Relaxed surfaces of BaCaTi2O6 (Pmc21)

Miller indices refer to the conventional cell with roughly a = 7.8 Å, b = 5.6 Å, c = 5.6 Å. A slab's termination, or an adsorbate's site, needn't be the most stable one. Unless it was free, the lattice is the bulk crystal's, which may come from another functional.

A (100) slab (4 Ba, 4 Ca, 24 O and 8 Ti atoms), relaxed in r2SCAN with the first 18 atoms held:
40
Lattice="5.584 0 0 0 5.6291 0 0 0 29.4229" pbc="T T F"
O 3.951 1.307 11.792
Ca 1.467 1.696 11.792
O 1.633 4.122 11.792
Ca 4.117 4.511 11.792
O 5.577 2.787 13.52
O 0.007 5.601 13.52
Ti 4.187 1.559 13.671
O 2.796 2.782 13.739
Ti 1.397 4.373 13.671
O 2.788 5.596 13.739
O 4.283 1.415 15.684
Ba 1.403 1.479 15.684
O 1.301 4.23 15.684
Ba 4.181 4.293 15.684
O 2.796 2.782 17.628
O 2.788 5.596 17.628
Ti 4.187 1.559 17.696
Ti 1.397 4.373 17.696
O 4.276 1.399 7.947
O 1.308 4.214 7.947
Ba 1.405 1.509 7.955
Ba 4.179 4.323 7.955
O 2.655 0.106 9.822
O 2.929 2.921 9.822
Ti 4.199 1.543 9.872
Ti 1.385 4.358 9.872
O 0.134 2.646 10.01
O 5.45 5.461 10.01
O 5.581 2.765 17.892
O 0.003 5.58 17.892
O 3.872 1.319 19.603
O 1.712 4.133 19.603
Ca 1.377 1.656 19.766
Ca 4.207 4.47 19.766
O 0.128 0.039 21.247
O 5.456 2.854 21.247
Ti 4.114 1.589 21.375
Ti 1.47 4.403 21.375
O 2.691 2.674 21.627
O 2.893 5.488 21.627
